Relaxed crystal structures

Hf4C3 (R-3m), relaxed in r2SCAN:
{"group": "R-3m", "cell": {"a": 3.29, "c": 31.862}, "sites": [["Hf", "6c", 0, 0, 0.1226], ["Hf", "6c", 0, 0, 0.2926], ["C", "3a", 0, 0, 0], ["C", "6c", 0, 0, 0.4189]]}

Hf4C3 (C2/c), relaxed in r2SCAN:
{"group": "C2/c", "cell": {"a": 6.544, "b": 13.128, "c": 5.694, "beta": 125.24}, "sites": [["Hf", "8f", 0.2562, 0.1923, 0.2503], ["Hf", "8f", 0.2341, 0.4333, 0.2285], ["C", "4e", 0, 0.3151, 0.25], ["C", "4e", 0, 0.5619, 0.25], ["C", "4e", 0, 0.8132, 0.25]]}

Hf5Sn2C3 (R-3m), relaxed in r2SCAN:
{"group": "R-3m", "cell": {"a": 3.33, "c": 51.088}, "sites": [["Hf", "3a", 0, 0, 0], ["Hf", "6c", 0, 0, 0.1905], ["Hf", "6c", 0, 0, 0.2839], ["Sn", "6c", 0, 0, 0.0961], ["C", "3b", 0, 0, 0.5], ["C", "6c", 0, 0, 0.3602]]}
